Relaxed structures: NaAlP2Se6

The amount of As in a sheet of NaAlP2Se6 was varied, by putting it in place of one P atom in cells of 70, 40 and 20 atoms. In each cell the atoms and the in-plane lattice relaxed.

A sheet of NaAlP2Se6, relaxed in HSE06:
10
Lattice="3.2209 -5.5869 0 3.228 5.5828 0 0 0 16.5341" pbc="T T F"
Se 4.35 -3.435 6.554
Se 1.302 -2.048 6.554
Se 4.027 -0.102 6.554
P 3.229 1.861 7.162
Al 3.226 -1.862 8.267
Na 0.003 0.002 8.267
P 3.229 1.861 9.372
Se 2.101 -3.434 9.98
Se 5.151 -2.051 9.98
Se 2.428 -0.101 9.98

A sheet of NaAlP2Se6, relaxed in r2SCAN+rVV10:
10
Lattice="3.2078 -5.5641 0 3.2148 5.5601 0 0 0 16.5341" pbc="T T F"
Se 4.318 -3.441 6.553
Se 1.287 -2.018 6.553
Se 4.035 -0.104 6.553
P 3.216 1.854 7.158
Al 3.213 -1.854 8.267
Na 0.003 0.002 8.267
P 3.216 1.854 9.376
Se 2.107 -3.439 9.981
Se 5.139 -2.02 9.981
Se 2.394 -0.103 9.981

A sheet of NaAlP2Se6, relaxed in HISS:
10
Lattice="3.2094 -5.567 0 3.2164 5.5629 0 0 0 16.5341" pbc="T T F"
Se 4.342 -3.426 6.566
Se 1.291 -2.045 6.566
Se 4.012 -0.094 6.566
P 3.217 1.855 7.171
Al 3.215 -1.855 8.267
Na 0.003 0.002 8.267
P 3.217 1.855 9.363
Se 2.086 -3.425 9.969
Se 5.139 -2.048 9.969
Se 2.42 -0.093 9.969

As substituting for P in a sheet of NaAlP2Se6, 7.14% As, relaxed in HSE06:
70
Lattice="-3.2185 16.7809 0 -12.9235 -11.1778 0 0 0 16.5341" pbc="T T F"
Se -5.156 -2.052 6.542
Se -11.609 -2.046 6.544
Se -8.887 -0.091 6.542
Se -5.323 2.16 6.542
Se -5.655 5.495 6.544
Se -2.092 7.757 6.548
Se -5.143 9.133 6.548
Se -2.426 11.087 6.548
Se -5.319 13.35 6.544
Se -11.796 -9.011 6.562
Se -12.123 -5.681 6.561
Se -8.56 -3.435 6.551
Se -2.423 -0.097 6.551
Se -11.784 2.168 6.552
Se -14.839 3.544 6.561
Se -8.382 3.549 6.551
Se -1.918 3.54 6.552
Se -12.118 5.492 6.562
Se -8.546 7.757 6.561
Se -11.594 9.139 6.562
Se -8.882 11.091 6.552
P -12.909 7.467 7.14
P -12.917 -3.713 7.158
P -6.458 -3.722 7.156
P -9.682 1.873 7.156
P -3.225 1.867 7.156
P -6.445 7.461 7.158
P -3.222 13.05 7.158
Na -12.908 0.007 8.243
Na -3.227 5.593 8.243
Na -6.448 11.198 8.243
Al -12.931 -7.43 8.281
Na -9.689 -5.587 8.279
Al -9.683 -1.855 8.258
Al -3.229 -1.859 8.258
Na -6.455 0.006 8.251
Al -12.92 3.719 8.281
Al -6.453 3.732 8.258
Na -16.137 5.605 8.279
Na -9.681 5.603 8.279
Al -9.657 9.332 8.281
Al -3.22 9.325 8.263
P -12.92 -3.701 9.368
P -6.456 -3.716 9.366
P -9.678 1.867 9.366
P -3.232 1.866 9.366
P -6.433 7.458 9.368
P -3.231 13.042 9.368
As -12.909 7.467 9.457
Se -11.084 -7.542 10.04
Se -13.741 -5.651 9.985
Se -7.241 -5.681 9.983
Se -10.819 -3.421 9.976
Se -4.353 -3.43 9.968
Se -14.214 -2.021 9.971
Se -7.758 -2.041 9.97
Se -10.481 -0.096 9.968
Se -4.031 -0.099 9.97
Se -14.054 2.128 9.985
Se -7.576 2.158 9.97
Se -1.137 2.169 9.983
Se -10.987 3.53 9.983
Se -4.53 3.544 9.968
Se -13.746 5.374 10.04
Se -7.241 5.498 9.976
Se -4.331 7.739 9.971
Se -10.678 7.789 10.04
Se -7.711 9.145 9.985
Se -4.039 11.081 9.971
Se -4.524 14.721 9.976

As substituting for P in a sheet of NaAlP2Se6, 7.14% As, relaxed in PBEsol:
70
Lattice="-3.1977 16.6723 0 -12.8398 -11.1054 0 0 0 16.5341" pbc="T T F"
Se -12.042 -5.67 6.548
Se -8.53 -3.401 6.54
Se -11.51 -2.016 6.533
Se -5.098 -2.022 6.53
Se -8.827 -0.119 6.53
Se -2.404 -0.124 6.54
Se -11.733 2.166 6.539
Se -5.314 2.159 6.53
Se -14.721 3.536 6.548
Se -8.305 3.543 6.54
Se -1.883 3.533 6.539
Se -5.616 5.431 6.533
Se -8.515 7.719 6.548
Se -2.104 7.719 6.54
Se -5.086 9.09 6.54
Se -8.822 10.991 6.539
Se -2.408 10.986 6.54
Se -5.311 13.275 6.533
Se -11.743 -8.941 6.552
Se -12.038 5.43 6.552
Se -11.496 9.095 6.552
P -6.417 -3.698 7.148
P -9.619 1.86 7.148
P -3.204 1.855 7.148
P -12.825 7.419 7.141
P -12.832 -3.688 7.15
P -6.402 7.412 7.15
P -3.203 12.966 7.15
Na -12.823 0.009 8.246
Na -6.413 0.006 8.25
Na -3.206 5.556 8.246
Na -6.408 11.126 8.246
Al -12.847 -7.384 8.273
Na -9.626 -5.554 8.283
Al -9.619 -1.842 8.255
Al -3.21 -1.846 8.255
Al -12.834 3.696 8.273
Al -6.411 3.706 8.255
Na -16.029 5.57 8.283
Na -9.622 5.568 8.283
Al -9.597 9.273 8.273
Al -3.199 9.265 8.264
P -12.832 -3.675 9.377
P -6.414 -3.691 9.374
P -9.614 1.855 9.374
P -3.211 1.853 9.374
P -6.391 7.405 9.377
P -3.214 12.959 9.377
As -12.825 7.419 9.482
Se -7.191 -5.676 9.992
Se -13.648 -5.644 9.997
Se -10.72 -3.384 9.986
Se -4.3 -3.393 9.978
Se -14.146 -1.993 9.983
Se -7.733 -2.011 9.979
Se -10.414 -0.125 9.978
Se -4.007 -0.128 9.979
Se -13.941 2.133 9.997
Se -7.5 2.157 9.979
Se -1.104 2.173 9.992
Se -10.945 3.52 9.992
Se -4.526 3.536 9.978
Se -7.195 5.43 9.986
Se -4.278 7.702 9.983
Se -7.689 9.096 9.997
Se -4.013 10.981 9.983
Se -4.522 14.643 9.986
Se -11.05 -7.468 10.051
Se -13.659 5.294 10.051
Se -10.568 7.759 10.051

As substituting for P in a sheet of NaAlP2Se6, 7.14% As, relaxed in r2SCAN:
70
Lattice="-3.2215 16.7965 0 -12.9354 -11.1881 0 0 0 16.5341" pbc="T T F"
Se -8.573 -3.448 6.549
Se -11.627 -2.039 6.541
Se -5.167 -2.045 6.54
Se -8.884 -0.09 6.54
Se -2.414 -0.097 6.549
Se -5.332 2.152 6.54
Se -8.396 3.562 6.549
Se -5.649 5.502 6.541
Se -2.099 7.753 6.546
Se -5.155 9.151 6.546
Se -2.416 11.098 6.546
Se -5.329 13.351 6.541
Se -11.812 -9.031 6.559
Se -12.122 -5.685 6.559
Se -11.8 2.161 6.55
Se -14.859 3.557 6.559
Se -1.925 3.552 6.55
Se -12.116 5.498 6.559
Se -8.559 7.754 6.559
Se -11.612 9.158 6.559
Se -8.879 11.101 6.55
P -12.92 7.474 7.131
P -12.929 -3.716 7.153
P -6.465 -3.726 7.151
P -9.691 1.875 7.151
P -3.227 1.868 7.151
P -6.451 7.468 7.153
P -3.225 13.062 7.153
Na -12.92 0.008 8.244
Na -3.23 5.598 8.244
Na -6.455 11.208 8.244
Al -12.941 -7.437 8.282
Na -9.698 -5.592 8.28
Al -9.692 -1.856 8.258
Al -3.233 -1.861 8.258
Na -6.461 0.006 8.25
Al -12.932 3.724 8.282
Al -6.458 3.735 8.258
Na -16.151 5.609 8.28
Na -9.69 5.608 8.28
Al -9.667 9.339 8.282
Al -3.223 9.334 8.263
P -12.931 -3.703 9.373
P -6.463 -3.719 9.371
P -9.686 1.87 9.371
P -3.234 1.867 9.371
P -6.438 7.464 9.373
P -3.235 13.054 9.373
As -12.92 7.474 9.46
Se -11.089 -7.539 10.041
Se -13.765 -5.655 9.987
Se -7.26 -5.685 9.985
Se -10.824 -3.433 9.979
Se -4.353 -3.444 9.97
Se -14.221 -2.014 9.973
Se -7.759 -2.033 9.972
Se -10.502 -0.095 9.97
Se -4.046 -0.099 9.972
Se -14.063 2.119 9.987
Se -7.578 2.15 9.972
Se -1.133 2.16 9.985
Se -10.99 3.544 9.985
Se -4.528 3.556 9.97
Se -13.77 5.378 10.041
Se -7.258 5.504 9.979
Se -4.33 7.736 9.973
Se -10.681 7.786 10.041
Se -7.712 9.162 9.987
Se -4.053 11.092 9.973
Se -4.523 14.744 9.979

As substituting for P in a sheet of NaAlP2Se6, 7.14% As, relaxed in r2SCAN+rVV10:
70
Lattice="-3.2054 16.7124 0 -12.8707 -11.1321 0 0 0 16.5341" pbc="T T F"
Se -11.571 -2.016 6.543
Se -5.144 -2.021 6.542
Se -8.826 -0.093 6.542
Se -5.315 2.132 6.542
Se -5.608 5.47 6.543
Se -2.098 7.705 6.547
Se -5.132 9.118 6.547
Se -2.391 11.039 6.547
Se -5.312 13.276 6.543
Se -11.762 -8.995 6.561
Se -12.049 -5.66 6.559
Se -8.54 -3.44 6.551
Se -2.389 -0.1 6.551
Se -11.75 2.14 6.551
Se -1.919 3.547 6.551
Se -14.788 3.552 6.559
Se -8.357 3.557 6.551
Se -12.043 5.468 6.561
Se -8.525 7.706 6.559
Se -11.557 9.125 6.561
Se -8.822 11.043 6.551
P -12.856 7.437 7.136
P -12.864 -3.698 7.154
P -6.432 -3.707 7.153
P -9.642 1.866 7.153
P -3.211 1.859 7.153
P -6.418 7.43 7.154
P -3.209 12.997 7.154
Na -12.855 0.008 8.244
Na -3.214 5.57 8.244
Na -6.423 11.152 8.244
Al -12.876 -7.4 8.28
Na -9.65 -5.564 8.28
Al -3.217 -1.852 8.258
Al -9.644 -1.847 8.258
Na -6.429 0.006 8.252
Al -12.867 3.705 8.28
Al -6.426 3.716 8.258
Na -16.07 5.582 8.28
Na -9.642 5.58 8.28
Al -9.619 9.293 8.28
Al -3.207 9.287 8.263
P -12.866 -3.685 9.372
P -6.43 -3.701 9.37
P -9.638 1.861 9.37
P -3.218 1.858 9.37
P -6.406 7.426 9.372
P -3.219 12.989 9.372
As -12.856 7.437 9.461
Se -11.031 -7.487 10.039
Se -7.236 -5.662 9.983
Se -13.709 -5.631 9.985
Se -10.76 -3.425 9.977
Se -4.322 -3.436 9.969
Se -14.146 -1.991 9.971
Se -7.718 -2.011 9.971
Se -10.463 -0.098 9.969
Se -4.038 -0.102 9.971
Se -13.983 2.1 9.985
Se -7.531 2.13 9.971
Se -1.117 2.14 9.983
Se -10.933 3.539 9.983
Se -4.501 3.551 9.969
Se -13.714 5.347 10.039
Se -7.234 5.472 9.977
Se -10.617 7.738 10.039
Se -4.299 7.688 9.971
Se -7.671 9.129 9.985
Se -4.046 11.033 9.971
Se -4.497 14.683 9.977

As substituting for P in a sheet of NaAlP2Se6, 7.14% As, relaxed in HISS:
70
Lattice="-3.2066 16.7187 0 -12.8756 -11.1364 0 0 0 16.5341" pbc="T T F"
Se -11.745 -8.982 6.575
Se -12.076 -5.652 6.574
Se -8.521 -3.427 6.564
Se -11.574 -2.043 6.555
Se -5.145 -2.047 6.555
Se -8.852 -0.082 6.555
Se -2.413 -0.088 6.564
Se -5.296 2.146 6.555
Se -11.733 2.156 6.565
Se -14.791 3.528 6.574
Se -8.359 3.533 6.564
Se -1.918 3.523 6.565
Se -12.072 5.48 6.575
Se -5.634 5.484 6.555
Se -8.508 7.723 6.574
Se -2.076 7.722 6.558
Se -11.558 9.102 6.575
Se -5.132 9.095 6.558
Se -8.848 11.058 6.565
Se -2.416 11.055 6.558
Se -5.292 13.295 6.555
P -12.861 7.44 7.148
P -12.869 -3.699 7.168
P -6.434 -3.709 7.166
P -9.646 1.866 7.166
P -3.213 1.86 7.166
P -6.421 7.433 7.168
P -3.21 13.002 7.168
Na -12.86 0.007 8.24
Na -3.216 5.573 8.24
Na -6.424 11.157 8.24
Na -12.871 -11.134 8.277
Al -12.882 -7.401 8.284
Na -9.652 -5.565 8.277
Al -3.217 -1.852 8.259
Al -9.648 -1.849 8.259
Na -6.431 0.006 8.251
Al -12.873 3.705 8.284
Al -6.429 3.719 8.259
Na -9.646 5.581 8.277
Al -9.62 9.296 8.284
Al -3.208 9.291 8.262
P -12.873 -3.687 9.359
P -6.431 -3.702 9.357
P -9.642 1.86 9.357
P -3.22 1.86 9.357
As -12.861 7.44 9.443
P -6.408 7.431 9.359
P -3.219 12.992 9.359
Se -11.028 -7.52 10.028
Se -7.217 -5.651 9.971
Se -13.697 -5.621 9.971
Se -10.786 -3.416 9.964
Se -4.343 -3.424 9.956
Se -14.153 -2.014 9.957
Se -7.721 -2.036 9.958
Se -10.445 -0.088 9.956
Se -4.018 -0.09 9.958
Se -14.008 2.109 9.971
Se -7.555 2.144 9.958
Se -1.139 2.153 9.971
Se -10.937 3.515 9.971
Se -4.505 3.529 9.956
Se -13.697 5.37 10.028
Se -7.217 5.488 9.964
Se -4.32 7.703 9.957
Se -10.65 7.75 10.028
Se -7.671 9.112 9.971
Se -4.027 11.048 9.957
Se -4.497 14.664 9.964

As substituting for P in a sheet of NaAlP2Se6, 12.5% As, relaxed in HSE06:
40
Lattice="6.4586 -11.2029 0 6.4727 11.1948 0 0 0 16.5341" pbc="T T F"
Se 4.544 -7.663 6.549
Se 10.826 -3.45 6.548
Se 4.363 -3.432 6.549
Se 7.77 -2.056 6.548
Se 10.506 -0.106 6.548
Se 7.263 5.491 6.549
Se 7.591 -9.028 6.551
Se 7.255 -5.694 6.551
Se 1.303 -2.069 6.551
Se 4.022 -0.111 6.551
Se 7.612 2.158 6.551
Se 4.557 3.535 6.551
P 3.237 1.866 7.128
P 6.465 -3.726 7.157
P 9.712 1.859 7.157
P 6.467 7.458 7.157
Na 3.232 -5.6 8.231
Al 6.457 -7.45 8.274
Al 3.223 -1.881 8.274
Al 9.7 -1.871 8.257
Na 0.008 -0.001 8.262
Na 6.469 0.003 8.262
Al 6.49 3.728 8.274
Na 3.235 5.596 8.262
P 6.466 -3.722 9.366
As 3.237 1.866 9.444
P 9.714 1.857 9.366
P 6.463 7.456 9.366
Se 5.338 -9.039 9.975
Se 8.307 -7.562 10.028
Se 5.645 -5.676 9.977
Se 2.092 -3.472 9.977
Se 8.568 -3.439 9.971
Se 5.158 -2.056 9.975
Se 11.625 -2.067 9.971
Se 2.395 -0.223 10.028
Se 8.908 -0.106 9.971
Se 5.468 2.181 10.028
Se 8.433 3.544 9.977
Se 5.674 5.491 9.975

As substituting for P in a sheet of NaAlP2Se6, 12.5% As, relaxed in PBEsol:
40
Lattice="6.4175 -11.1316 0 6.4315 11.1235 0 0 0 16.5341" pbc="T T F"
Se 7.519 -8.959 6.541
Se 4.537 -7.598 6.536
Se 7.211 -5.685 6.537
Se 4.311 -3.399 6.536
Se 10.731 -3.417 6.536
Se 1.317 -2.04 6.537
Se 7.743 -2.026 6.536
Se 3.999 -0.137 6.541
Se 10.442 -0.134 6.536
Se 7.539 2.156 6.537
Se 4.55 3.527 6.541
Se 7.219 5.429 6.536
P 6.425 -3.703 7.148
P 9.649 1.847 7.148
P 3.217 1.854 7.13
P 6.425 7.411 7.148
Na 3.212 -5.564 8.234
Al 6.416 -7.406 8.265
Al 3.204 -1.868 8.265
Al 9.639 -1.859 8.253
Na 0.011 0.001 8.267
Na 6.424 0.005 8.267
Al 6.446 3.705 8.265
Na 3.214 5.557 8.267
P 6.428 -3.697 9.374
P 9.652 1.841 9.374
P 6.419 7.411 9.374
As 3.217 1.854 9.47
Se 5.328 -8.961 9.986
Se 8.215 -7.49 10.04
Se 5.615 -5.67 9.988
Se 2.102 -3.43 9.988
Se 8.543 -3.403 9.98
Se 5.096 -2.033 9.986
Se 11.524 -2.036 9.98
Se 2.378 -0.268 10.04
Se 8.85 -0.138 9.98
Se 5.474 2.19 10.04
Se 8.35 3.531 9.988
Se 5.643 5.426 9.986

As substituting for P in a sheet of NaAlP2Se6, 12.5% As, relaxed in r2SCAN:
40
Lattice="6.4646 -11.2133 0 6.4787 11.2051 0 0 0 16.5341" pbc="T T F"
Se 7.592 -9.048 6.548
Se 4.543 -7.66 6.547
Se 7.273 -5.698 6.548
Se 10.831 -3.464 6.545
Se 4.362 -3.445 6.547
Se 1.297 -2.062 6.548
Se 7.77 -2.048 6.545
Se 4.039 -0.111 6.548
Se 10.527 -0.106 6.545
Se 7.615 2.15 6.548
Se 4.554 3.549 6.548
Se 7.28 5.496 6.547
P 3.24 1.868 7.118
P 6.471 -3.73 7.152
P 9.721 1.861 7.152
P 6.473 7.464 7.152
Na 3.235 -5.605 8.232
Al 6.465 -7.457 8.275
Al 3.225 -1.882 8.275
Al 9.709 -1.873 8.257
Na 0.008 -0.001 8.263
Na 6.475 0.004 8.263
Al 6.495 3.73 8.275
Na 3.238 5.601 8.263
P 6.472 -3.725 9.372
As 3.24 1.868 9.447
P 9.724 1.857 9.372
P 6.468 7.463 9.372
Se 5.348 -9.058 9.978
Se 8.32 -7.558 10.029
Se 5.639 -5.68 9.979
Se 2.099 -3.485 9.979
Se 8.581 -3.452 9.973
Se 11.642 -2.06 9.973
Se 5.169 -2.049 9.978
Se 2.385 -0.225 10.029
Se 8.905 -0.106 9.973
Se 5.48 2.174 10.029
Se 8.447 3.556 9.979
Se 5.668 5.497 9.978

As substituting for P in a sheet of NaAlP2Se6, 12.5% As, relaxed in r2SCAN+rVV10:
40
Lattice="6.4322 -11.1572 0 6.4463 11.1491 0 0 0 16.5341" pbc="T T F"
Se 4.516 -7.61 6.548
Se 7.25 -5.673 6.549
Se 10.767 -3.456 6.547
Se 4.331 -3.437 6.548
Se 1.287 -2.038 6.549
Se 7.728 -2.024 6.547
Se 10.487 -0.109 6.547
Se 7.567 2.13 6.549
Se 7.257 5.466 6.548
Se 7.545 -9.012 6.551
Se 4.032 -0.113 6.551
Se 4.527 3.544 6.551
P 3.224 1.859 7.123
P 6.438 -3.711 7.153
P 9.672 1.851 7.153
P 6.44 7.427 7.153
Na 3.219 -5.577 8.231
Al 6.432 -7.42 8.273
Al 3.209 -1.873 8.273
Al 9.661 -1.863 8.256
Na 0.008 -0.001 8.264
Na 6.442 0.004 8.264
Al 6.463 3.712 8.273
Na 3.221 5.573 8.264
P 6.44 -3.706 9.37
P 9.675 1.848 9.37
As 3.224 1.859 9.449
P 6.436 7.426 9.37
Se 5.331 -9.021 9.976
Se 8.281 -7.507 10.028
Se 5.598 -5.655 9.977
Se 2.098 -3.477 9.977
Se 8.548 -3.444 9.972
Se 5.146 -2.026 9.976
Se 11.586 -2.037 9.972
Se 2.36 -0.228 10.028
Se 8.849 -0.109 9.972
Se 5.463 2.154 10.028
Se 8.408 3.551 9.977
Se 5.627 5.465 9.976

As substituting for P in a sheet of NaAlP2Se6, 12.5% As, relaxed in HISS:
40
Lattice="6.4347 -11.1616 0 6.4488 11.1534 0 0 0 16.5341" pbc="T T F"
Se 7.569 -8.996 6.562
Se 4.523 -7.64 6.56
Se 7.227 -5.666 6.563
Se 4.354 -3.421 6.56
Se 10.792 -3.44 6.559
Se 1.292 -2.066 6.563
Se 7.736 -2.052 6.559
Se 4.006 -0.105 6.562
Se 10.466 -0.099 6.559
Se 7.591 2.148 6.563
Se 4.536 3.517 6.562
Se 7.233 5.477 6.56
P 3.225 1.859 7.135
P 6.44 -3.712 7.166
P 9.676 1.853 7.166
P 6.443 7.429 7.166
Na 3.221 -5.579 8.227
Al 6.434 -7.422 8.276
Al 3.21 -1.875 8.276
Al 9.665 -1.864 8.259
Na 0.007 -0.001 8.26
Na 6.445 0.002 8.26
Al 6.467 3.713 8.276
Na 3.223 5.577 8.26
P 6.44 -3.709 9.357
As 3.225 1.859 9.431
P 9.679 1.851 9.357
P 6.44 7.428 9.357
Se 5.313 -9.01 9.964
Se 8.288 -7.541 10.017
Se 5.622 -5.647 9.965
Se 2.079 -3.466 9.965
Se 8.528 -3.43 9.96
Se 5.146 -2.052 9.964
Se 11.59 -2.065 9.96
Se 2.386 -0.209 10.017
Se 8.876 -0.096 9.96
Se 5.436 2.167 10.017
Se 8.41 3.529 9.965
Se 5.652 5.478 9.964

As substituting for P in a sheet of NaAlP2Se6, 25% As, relaxed in HSE06:
20
Lattice="0.0079 11.2344 0 -6.4771 0.0036 0 0 0 16.5341" pbc="T T F"
Se -5.33 2.191 6.548
Se -1.902 3.542 6.546
Se -5.69 5.527 6.544
Se -2.101 7.793 6.541
Se -5.167 9.165 6.544
Se -2.437 11.127 6.543
P -3.226 1.873 7.122
P -0.001 7.494 7.151
Na -3.235 5.618 8.226
Na -6.47 0.01 8.259
Al -6.458 3.767 8.28
Al -3.241 9.35 8.263
As -3.222 1.867 9.439
P -0.003 7.496 9.36
Se -0.996 2.203 10.026
Se -4.59 3.657 10.025
Se -0.811 5.54 9.972
Se -4.376 7.763 9.968
Se -1.307 9.167 9.966
Se -4.063 11.012 10.02

As substituting for P in a sheet of NaAlP2Se6, 25% As, relaxed in PBEsol:
20
Lattice="0.0083 11.1703 0 -6.4305 0.0033 0 0 0 16.5341" pbc="T T F"
Se -5.317 2.188 6.537
Se -1.871 3.536 6.536
Se -5.645 5.471 6.527
Se -2.113 7.757 6.528
Se -5.109 9.13 6.53
Se -2.416 11.039 6.533
P -3.204 1.86 7.127
P 0 7.452 7.141
Na -3.212 5.581 8.231
Na -6.423 0.014 8.269
Al -6.413 3.745 8.263
Al -3.216 9.299 8.25
P -0.002 7.457 9.366
As -3.196 1.85 9.467
Se -0.944 2.222 10.039
Se -4.598 3.653 10.038
Se -0.794 5.478 9.982
Se -4.316 7.738 9.975
Se -1.329 9.128 9.973
Se -4.037 10.899 10.031

As substituting for P in a sheet of NaAlP2Se6, 25% As, relaxed in r2SCAN:
20
Lattice="0.008 11.2454 0 -6.482 0.0036 0 0 0 16.5341" pbc="T T F"
Se -5.34 2.182 6.544
Se -1.91 3.556 6.544
Se -5.684 5.532 6.543
Se -2.109 7.791 6.54
Se -5.177 9.183 6.542
Se -2.426 11.139 6.54
P -3.228 1.874 7.113
P -0.001 7.501 7.146
Na -3.238 5.623 8.227
Na -6.474 0.01 8.261
Al -6.463 3.769 8.282
Al -3.244 9.361 8.263
As -3.224 1.868 9.442
P -0.003 7.504 9.366
Se -0.989 2.196 10.027
Se -4.588 3.671 10.026
Se -0.823 5.546 9.975
Se -4.374 7.761 9.97
Se -1.303 9.186 9.968
Se -4.077 11.02 10.021

As substituting for P in a sheet of NaAlP2Se6, 25% As, relaxed in r2SCAN+rVV10:
20
Lattice="0.0077 11.1903 0 -6.4493 0.0037 0 0 0 16.5341" pbc="T T F"
Se -5.322 2.162 6.547
Se -1.905 3.551 6.546
Se -5.642 5.503 6.543
Se -2.108 7.743 6.541
Se -5.155 9.152 6.543
Se -2.401 11.082 6.543
P -3.212 1.865 7.118
P -0.001 7.465 7.147
Na -3.222 5.595 8.226
Na -6.442 0.01 8.262
Al -6.43 3.751 8.28
Al -3.228 9.315 8.262
As -3.207 1.858 9.444
P -0.004 7.467 9.364
Se -0.973 2.177 10.026
Se -4.561 3.666 10.024
Se -0.832 5.515 9.972
Se -4.343 7.714 9.968
Se -1.294 9.153 9.966
Se -4.069 10.963 10.02

As substituting for P in a sheet of NaAlP2Se6, 25% As, relaxed in HISS:
20
Lattice="0.0072 11.1792 0 -6.4572 0.004 0 0 0 16.5341" pbc="T T F"
Se -5.307 2.176 6.562
Se -1.904 3.523 6.556
Se -5.671 5.506 6.559
Se -2.089 7.751 6.554
Se -5.16 9.119 6.557
Se -2.428 11.078 6.558
P -3.215 1.865 7.129
P -0.001 7.458 7.16
Na -3.225 5.59 8.218
Na -6.45 0.009 8.255
Al -6.438 3.748 8.287
Al -3.232 9.303 8.269
As -3.213 1.862 9.424
P -0.004 7.458 9.351
Se -1.005 2.179 10.013
Se -4.556 3.641 10.013
Se -0.82 5.52 9.957
Se -4.37 7.712 9.955
Se -1.291 9.123 9.956
Se -4.055 10.975 10.008
